Relaxed structures from a DFT study of CH3NHCH2C adsorbed on Ni(111)

They can include metastable forms and reference structures, such as a clean host or a free molecule. Learned potentials proposed many of the starting structures, and made any amorphous part.

A slab (C3H6NNi64, net moment 37.8 μB), relaxed in rev-vdW-DF2 with the first 32 atoms held:
74
Lattice="9.8909 0 0 -4.9455 8.5658 0 0 0 22.5" pbc="T T F"
Ni 0 0 6
Ni 2.473 0 6
Ni 4.946 0 6
Ni 7.418 0 6
Ni -1.236 2.141 6
Ni 1.236 2.141 6
Ni 3.709 2.141 6
Ni 6.182 2.141 6
Ni -2.473 4.283 6
Ni 0 4.283 6
Ni 2.473 4.283 6
Ni 4.946 4.283 6
Ni -3.709 6.424 6
Ni -1.236 6.424 6
Ni 1.236 6.424 6
Ni 3.709 6.424 6
Ni 0 1.428 8.019
Ni 2.473 1.428 8.019
Ni 4.946 1.428 8.019
Ni 7.418 1.428 8.019
Ni -1.236 3.569 8.019
Ni 1.236 3.569 8.019
Ni 3.709 3.569 8.019
Ni 6.182 3.569 8.019
Ni -2.473 5.71 8.019
Ni 0 5.71 8.019
Ni 2.473 5.71 8.019
Ni 4.946 5.71 8.019
Ni -3.709 7.852 8.019
Ni -1.236 7.852 8.019
Ni 1.236 7.852 8.019
Ni 3.709 7.852 8.019
Ni 1.241 0.716 10.027
Ni 3.703 0.722 10.006
Ni 6.186 0.71 9.997
Ni 8.67 0.719 10.008
Ni 0.005 2.86 10.028
Ni 2.476 2.862 10.027
Ni -1.237 4.985 10.033
Ni 3.719 4.984 10.031
Ni 6.186 4.986 10.037
Ni -2.463 7.137 10.028
Ni 0.017 7.122 10.05
Ni 2.47 7.123 10.046
Ni 4.949 7.137 10.025
Ni 4.963 2.838 10.059
Ni 7.41 2.836 10.06
Ni 1.242 5.018 10.079
Ni -1.196 2.146 12.027
Ni 1.242 2.141 12.029
Ni 3.681 2.148 12.025
Ni -0.001 4.278 12.032
Ni 2.486 4.279 12.035
Ni 4.961 4.256 12.045
Ni 7.414 4.256 12.044
Ni -1.259 6.4 12.019
Ni 3.749 6.399 12.01
Ni 6.188 6.409 12.033
Ni -4.924 8.555 12.025
Ni -2.483 8.558 12.024
Ni -0.06 8.555 11.994
Ni 2.542 8.557 12
Ni 6.188 2.084 12.221
Ni 1.238 6.427 12.246
C 6.188 0.486 13.188
N 1.388 6.875 14.273
H 2.393 6.694 14.396
C 1.166 8.346 14.512
H 0.911 4.97 15.029
H -0.444 6.125 14.995
H 0.164 8.469 14.956
H 6.853 0.168 15.236
C 0.629 6.017 15.205
H 0.83 6.286 16.256

A slab (C3H6NNi64, net moment 38 μB), relaxed in rev-vdW-DF2 with the first 32 atoms held:
74
Lattice="9.8909 0 0 -4.9455 8.5658 0 0 0 22.5" pbc="T T F"
Ni 0 0 6
Ni 2.473 0 6
Ni 4.946 0 6
Ni 7.418 0 6
Ni -1.236 2.141 6
Ni 1.236 2.141 6
Ni 3.709 2.141 6
Ni 6.182 2.141 6
Ni -2.473 4.283 6
Ni 0 4.283 6
Ni 2.473 4.283 6
Ni 4.946 4.283 6
Ni -3.709 6.424 6
Ni -1.236 6.424 6
Ni 1.236 6.424 6
Ni 3.709 6.424 6
Ni 0 1.428 8.019
Ni 2.473 1.428 8.019
Ni 4.946 1.428 8.019
Ni 7.418 1.428 8.019
Ni -1.236 3.569 8.019
Ni 1.236 3.569 8.019
Ni 3.709 3.569 8.019
Ni 6.182 3.569 8.019
Ni -2.473 5.71 8.019
Ni 0 5.71 8.019
Ni 2.473 5.71 8.019
Ni 4.946 5.71 8.019
Ni -3.709 7.852 8.019
Ni -1.236 7.852 8.019
Ni 1.236 7.852 8.019
Ni 3.709 7.852 8.019
Ni 1.24 0.722 10.03
Ni 3.713 0.721 10.026
Ni 0.004 2.844 10.033
Ni 4.954 2.842 10.033
Ni 7.424 2.846 10.033
Ni -1.228 4.994 10.032
Ni 1.245 4.98 10.025
Ni 3.712 4.98 10.025
Ni 6.185 4.994 10.03
Ni -2.467 7.141 10.027
Ni -0.002 7.141 10.01
Ni 2.476 7.139 10.025
Ni 4.959 7.142 10.007
Ni 6.203 0.694 10.066
Ni 8.641 0.691 10.072
Ni 2.479 2.871 10.063
Ni 2.478 0.004 12.032
Ni 3.712 2.15 12.041
Ni 6.191 2.127 12.033
Ni 8.661 2.128 12.031
Ni 1.248 2.15 12.04
Ni -0.027 4.25 12.032
Ni 4.987 4.247 12.03
Ni -2.466 4.271 12.032
Ni -3.689 6.417 12.021
Ni -1.245 6.421 12.023
Ni 1.18 6.394 12.011
Ni 3.778 6.397 12.002
Ni -4.913 8.555 12.015
Ni -0.024 8.558 12.005
Ni 2.481 4.318 12.231
Ni 2.484 8.539 12.243
C 2.48 5.91 13.205
N 2.331 8.094 14.272
H 1.324 8.266 14.388
C 2.566 6.626 14.523
H 9.095 0.298 15.006
H 7.73 1.442 15.022
H 3.574 6.516 14.956
C 8.02 0.398 15.206
H 1.835 6.242 15.259
H 7.813 0.133 16.257

A slab (C3H6NNi64, net moment 37.8 μB), relaxed in rev-vdW-DF2 with the first 32 atoms held:
74
Lattice="9.8909 0 0 -4.9455 8.5658 0 0 0 22.5" pbc="T T F"
Ni 0 0 6
Ni 2.473 0 6
Ni 4.946 0 6
Ni 7.418 0 6
Ni -1.236 2.141 6
Ni 1.236 2.141 6
Ni 3.709 2.141 6
Ni 6.182 2.141 6
Ni -2.473 4.283 6
Ni 0 4.283 6
Ni 2.473 4.283 6
Ni 4.946 4.283 6
Ni -3.709 6.424 6
Ni -1.236 6.424 6
Ni 1.236 6.424 6
Ni 3.709 6.424 6
Ni 0 1.428 8.019
Ni 2.473 1.428 8.019
Ni 4.946 1.428 8.019
Ni 7.418 1.428 8.019
Ni -1.236 3.569 8.019
Ni 1.236 3.569 8.019
Ni 3.709 3.569 8.019
Ni 6.182 3.569 8.019
Ni -2.473 5.71 8.019
Ni 0 5.71 8.019
Ni 2.473 5.71 8.019
Ni 4.946 5.71 8.019
Ni -3.709 7.852 8.019
Ni -1.236 7.852 8.019
Ni 1.236 7.852 8.019
Ni 3.709 7.852 8.019
Ni 1.241 0.715 10.034
Ni 3.715 0.711 10.032
Ni 6.186 0.708 10.033
Ni 8.659 0.71 10.032
Ni 0.009 2.856 10.039
Ni 2.474 2.854 10.04
Ni 4.949 2.854 10.03
Ni 7.426 2.855 10.032
Ni -1.227 4.995 10.037
Ni 1.241 4.995 10.01
Ni 3.712 4.993 10.033
Ni 6.187 4.994 10.032
Ni -2.467 7.135 10.027
Ni 0.006 7.131 10.039
Ni 2.475 7.129 10.039
Ni 4.949 7.134 10.028
Ni 3.725 2.135 12.027
Ni 6.187 2.137 12.033
Ni 8.65 2.133 12.028
Ni -2.469 4.277 12.034
Ni 4.956 4.275 12.033
Ni -3.702 6.42 12.03
Ni -1.255 6.434 12.026
Ni 3.742 6.432 12.024
Ni -2.463 8.56 12.027
Ni 0.007 8.563 12.036
Ni 2.477 8.563 12.033
Ni 4.948 8.559 12.027
Ni 1.238 2.108 12.052
Ni -0.004 4.269 12.097
Ni 2.5 4.278 12.084
Ni 1.242 6.436 12.108
C 1.251 4.982 13.247
H 1.147 2.197 14.11
C 1.282 4.941 14.759
H 2.954 3.764 14.923
H 1.762 5.868 15.119
C 1.342 2.521 15.181
H 0.251 4.933 15.154
N 2.001 3.795 15.297
H 1.957 1.734 15.635
H 0.359 2.555 15.674

A slab (C3H6NNi64, net moment 37.9 μB), relaxed in rev-vdW-DF2 with the first 32 atoms held:
74
Lattice="9.8909 0 0 -4.9455 8.5658 0 0 0 22.5" pbc="T T F"
Ni 0 0 6
Ni 2.473 0 6
Ni 4.946 0 6
Ni 7.418 0 6
Ni -1.236 2.141 6
Ni 1.236 2.141 6
Ni 3.709 2.141 6
Ni 6.182 2.141 6
Ni -2.473 4.283 6
Ni 0 4.283 6
Ni 2.473 4.283 6
Ni 4.946 4.283 6
Ni -3.709 6.424 6
Ni -1.236 6.424 6
Ni 1.236 6.424 6
Ni 3.709 6.424 6
Ni 0 1.428 8.019
Ni 2.473 1.428 8.019
Ni 4.946 1.428 8.019
Ni 7.418 1.428 8.019
Ni -1.236 3.569 8.019
Ni 1.236 3.569 8.019
Ni 3.709 3.569 8.019
Ni 6.182 3.569 8.019
Ni -2.473 5.71 8.019
Ni 0 5.71 8.019
Ni 2.473 5.71 8.019
Ni 4.946 5.71 8.019
Ni -3.709 7.852 8.019
Ni -1.236 7.852 8.019
Ni 1.236 7.852 8.019
Ni 3.709 7.852 8.019
Ni 1.239 0.711 10.031
Ni 3.715 0.711 10.032
Ni 6.19 0.713 10.035
Ni 8.66 0.715 10.034
Ni 0.004 2.852 10.034
Ni 2.477 2.855 10.03
Ni 4.955 2.853 10.036
Ni 7.422 2.852 10.034
Ni -1.229 4.992 10.03
Ni 1.238 4.991 10.035
Ni 3.713 4.994 10.029
Ni 6.189 4.993 10.032
Ni -2.469 7.132 10.031
Ni 0.007 7.132 10.031
Ni 2.477 7.135 10.031
Ni 4.949 7.135 10.031
Ni 0.006 -0.001 12.029
Ni 1.271 2.121 12.029
Ni 3.713 2.139 12.028
Ni 2.477 4.279 12.029
Ni 4.951 4.288 12.021
Ni -3.706 6.42 12.028
Ni 1.242 6.416 12.028
Ni 3.715 6.421 12.032
Ni -1.231 6.452 12.029
Ni -2.467 8.561 12.031
Ni 0.006 8.558 12.028
Ni 2.486 8.558 12.024
Ni -1.231 2.133 12.111
Ni 6.163 2.119 12.056
Ni -2.47 4.293 12.092
Ni 0.014 4.282 12.117
C -1.242 3.572 13.269
H 6.288 2.097 14.127
C -1.302 3.583 14.779
H 6.738 4.458 14.918
H -0.734 4.458 15.14
C 6.451 2.444 15.195
H -0.806 2.683 15.182
N 7.233 3.648 15.307
H 5.454 2.599 15.629
H 6.956 1.615 15.713
